Relaxed surfaces of MnCo3B4 (Pm)

Miller indices refer to the conventional cell with roughly a = 5.3 Å, b = 3.0 Å, c = 4.0 Å, beta = 90.2°. A slab's termination, or an adsorbate's site, needn't be the most stable one. Unless it was free, the lattice is the bulk crystal's, which may come from another functional.

A (210) slab (24 B, 18 Co and 6 Mn atoms, net moment 20.3 μB), relaxed in r2SCAN with the first 16 atoms held:
48
Lattice="3.9364 0 0 -0.0855 8.0032 0 0 0 24.9953" pbc="T T F"
B 2.367 3.595 11.11
B 3.299 7.645 11.165
Co 3.388 1.757 11.295
Co 2.331 5.75 11.285
Co 1.417 0.107 11.693
Mn 0.396 4.128 11.714
B 1.444 2.228 11.829
B 0.335 6.292 11.9
B 2.367 1.344 13.095
B 3.299 5.394 13.15
Co 2.331 3.498 13.27
Co 3.302 7.509 13.28
Mn 0.396 1.876 13.699
Co 1.332 5.859 13.678
B 1.359 7.98 13.814
B 0.335 4.041 13.885
B 2.442 0.083 7.145
B 3.346 4.118 7.245
Co 2.433 2.203 7.491
Co 3.374 6.222 7.469
B 1.421 6.692 7.619
Mn 0.467 0.57 7.68
B 0.446 2.772 7.75
Co 1.41 4.585 7.764
B 2.324 5.837 9.12
B 3.414 1.892 9.174
Co 3.384 3.988 9.319
Co 2.343 7.966 9.258
Co 1.394 2.355 9.726
Mn 0.385 6.38 9.704
B 1.427 4.459 9.845
B 0.426 0.537 9.923
B 3.297 3.15 15.127
B 2.282 7.086 15.09
Co 2.353 1.223 15.247
Co 3.327 5.262 15.294
Co 1.338 3.622 15.623
Mn 0.318 7.646 15.664
B 1.372 5.723 15.842
B 0.341 1.795 15.868
Co 3.308 3.044 17.185
B 2.213 4.835 17.194
Co 2.235 7.046 17.232
B 3.287 0.937 17.259
Co 1.322 1.39 17.543
B 1.328 3.429 17.704
Mn 0.264 5.458 17.824
B 0.285 7.606 17.794
